Relaxed crystal structures

Ra2CoMoO6 (Fm-3m), relaxed in r2SCAN+U:
{"group": "Fm-3m", "cell": {"a": 8.226}, "sites": [["Ra", "8c", 0.25, 0.25, 0.25], ["Co", "4a", 0, 0, 0], ["Mo", "4b", 0.5, 0.5, 0.5], ["O", "24e", 0.2646, 0, 0]]}

Li2RaCoO4 (I-42m), relaxed in r2SCAN+U:
{"group": "I-42m", "cell": {"a": 5.46, "c": 7.308}, "sites": [["Co", "2a", 0, 0, 0], ["Ra", "2b", 0, 0, 0.5], ["Li", "4d", 0, 0.5, 0.25], ["O", "8i", 0.1851, 0.1851, 0.1513]]}

Ra2CoNbO6 (I4/mmm), relaxed in r2SCAN+U:
{"group": "I4/mmm", "cell": {"a": 5.943, "c": 7.928}, "sites": [["Ra", "4d", 0, 0.5, 0.25], ["Co", "2a", 0, 0, 0], ["Nb", "2b", 0, 0, 0.5], ["O", "4e", 0, 0, 0.2379], ["O", "8h", 0.264, 0.264, 0]]}

Ra2PbCoO6 (I4/mmm), relaxed in r2SCAN+U:
{"group": "I4/mmm", "cell": {"a": 5.997, "c": 8.205}, "sites": [["Ra", "4d", 0, 0.5, 0.25], ["Pb", "2a", 0, 0, 0], ["Co", "2b", 0, 0, 0.5], ["O", "4e", 0, 0, 0.2826], ["O", "8h", 0.2506, 0.2506, 0]]}

Ra2BiCoO6 (C2/m), relaxed in r2SCAN+U:
{"group": "C2/m", "cell": {"a": 10.341, "b": 6.03, "c": 10.546, "beta": 109.94}, "sites": [["Ra", "4i", 0.1216, 0, 0.3771], ["Ra", "4i", 0.2841, 0, 0.8511], ["Bi", "2a", 0, 0, 0], ["Bi", "2d", 0, 0.5, 0.5], ["Co", "4i", 0.4033, 0, 0.218], ["O", "4i", 0.2171, 0, 0.1261], ["O", "4i", 0.4056, 0, 0.6488], ["O", "8j", 0.0414, 0.2448, 0.8776], ["O", "8j", 0.1264, 0.2666, 0.6304]]}

Ra2BiCoO6 (Cm), relaxed in r2SCAN+U:
{"group": "Cm", "cell": {"a": 10.394, "b": 6.037, "c": 10.572, "beta": 109.36}, "sites": [["Ra", "2a", 0, 0, 0], ["Ra", "2a", 0.1456, 0, 0.4296], ["Ra", "2a", 0.4082, 0, 0.227], ["Ra", "2a", 0.5799, 0, 0.713], ["Bi", "2a", 0.2863, 0, 0.846], ["Bi", "2a", 0.8722, 0, 0.5941], ["Co", "2a", 0.6879, 0, 0.068], ["Co", "2a", 0.7697, 0, 0.3213], ["O", "2a", 0.084, 0, 0.6875], ["O", "2a", 0.5011, 0, 0.9691], ["O", "2a", 0.67, 0, 0.4502], ["O", "2a", 0.8707, 0, 0.2001], ["O", "4b", 0.1626, 0.2841, 0.2126], ["O", "4b", 0.2324, 0.2594, 0.9546], ["O", "4b", 0.3386, 0.2514, 0.716], ["O", "4b", 0.3873, 0.2818, 0.4395]]}
